Relaxed structures: In0.9375Al0.0625As0.125P0.875/AlAs0.5Sb0.5 on AlAs0.5Sb0.5(001)

Each layer is strained to the substrate's lattice, and an alloy is one quasirandom cell.

Bulk In0.9375Al0.0625As0.125P0.875, strained in its (001) plane (1 Al, 2 As, 15 In and 14 P atoms), relaxed in r2SCAN+rVV10:
32
Lattice="8.3651 0 0 0 8.3651 0 0 0 11.686" pbc="T T T"
In 4.246 8.346 0.724
In 4.206 4.203 0.76
In 8.342 4.242 0.797
In 8.299 8.304 0.761
P 2.1 4.191 2.202
As 2.099 8.362 2.204
P 6.264 4.291 2.297
P 6.263 8.254 2.301
In 2.091 2.135 3.69
In 6.274 2.092 3.652
In 2.097 6.236 3.701
Al 6.268 6.269 3.664
P 4.294 6.268 5.031
P 8.254 6.268 5.032
P 4.191 2.097 5.122
P 8.356 2.097 5.123
In 4.206 4.21 6.543
In 4.2 8.338 6.533
In 8.348 8.344 6.543
In 8.342 4.204 6.553
P 2.098 4.201 7.993
P 6.268 4.191 8.022
P 2.098 8.346 7.992
P 6.268 8.356 8.021
In 2.133 2.09 9.456
In 6.234 2.096 9.454
In 2.094 6.274 9.487
In 6.272 6.268 9.484
P 4.189 6.265 10.944
P 8.359 6.264 10.94
P 4.199 2.1 10.975
As 8.351 2.099 10.974

A superlattice of the two layers (26 Al, 17 As, 22 In, 21 P and 10 Sb atoms), relaxed in r2SCAN:
96
Lattice="8.3651 0 0 0 8.3651 0 0 0 35.2421" pbc="T T T"
In 8.271 8.349 0.646
In 4.283 0.04 0.714
In 4.208 4.135 0.721
In 8.338 4.196 0.654
As 2.076 0.013 2.12
P 2.073 4.165 2.126
P 6.292 4.274 2.229
P 6.296 8.271 2.277
In 6.294 2.102 3.64
In 2.087 6.234 3.621
Al 6.282 6.26 3.615
In 2.071 2.126 3.657
P 4.289 6.262 4.976
P 8.261 6.262 5.003
P 4.186 2.097 5.089
P 8.361 2.098 5.13
In 4.203 4.213 6.524
In 4.2 8.331 6.511
In 8.349 8.333 6.541
In 8.345 4.211 6.554
P 2.103 4.203 7.999
P 6.263 4.193 8.027
P 2.103 8.341 7.997
P 6.263 8.351 8.026
In 2.134 2.091 9.473
In 6.234 2.095 9.476
In 2.095 6.271 9.509
In 6.27 6.266 9.512
P 4.196 2.102 11.013
As 8.355 2.101 11.014
P 4.184 6.261 10.982
P 8.362 6.259 10.983
In 4.201 4.204 12.504
In 8.344 4.241 12.549
In 4.231 8.343 12.454
In 8.314 8.304 12.5
P 2.103 4.196 13.979
P 6.258 8.246 14.022
As 2.104 8.357 13.981
P 6.258 4.293 14.057
In 6.259 2.068 15.39
Al 6.264 6.289 15.424
In 2.105 2.137 15.477
In 2.103 6.234 15.509
P 8.232 6.283 16.841
P 4.216 2.088 16.943
P 8.331 2.085 16.894
P 4.318 6.284 16.868
Al 8.33 0.006 18.135
Al 4.308 4.202 18.13
Al 8.246 4.18 18.088
Al 4.216 8.353 18.175
As 2.072 0.002 19.501
As 6.291 0.014 19.556
Sb 2.078 4.194 19.563
As 6.295 4.167 19.589
Al 6.355 6.286 20.906
Al 2.085 1.97 21.025
Al 6.286 2.076 20.965
Al 1.991 6.41 21
As 4.21 2.038 22.376
As 8.343 2.054 22.381
As 8.324 6.321 22.404
Sb 4.205 6.307 22.453
Al 8.359 4.179 23.712
Al 8.267 0.015 23.829
Al 4.181 4.037 23.83
Al 4.299 0.128 23.95
Sb 2.062 0.042 25.383
As 6.323 0.056 25.366
Sb 2.048 4.135 25.379
Sb 6.309 4.151 25.378
Al 6.281 6.408 26.8
Al 6.386 1.98 26.921
Al 2.095 6.273 26.924
Al 1.958 2.085 27.046
As 8.313 2.042 28.472
Sb 4.212 2.055 28.458
Sb 4.229 6.321 28.473
Sb 8.328 6.307 28.469
Al 8.248 4.059 29.892
Al 8.356 0.11 30.023
Al 4.32 4.177 30.008
Al 4.182 0.018 30.136
Sb 2.061 4.144 31.412
As 6.325 4.137 31.441
As 6.31 0.04 31.456
As 2.048 0.062 31.464
Al 6.394 6.268 32.752
Al 1.95 6.376 32.84
Al 6.282 2.091 32.894
Al 2.091 2.013 33.006
Sb 4.199 6.275 34.213
As 4.229 2.082 34.308
As 8.325 2.085 34.308
As 8.326 6.28 34.266
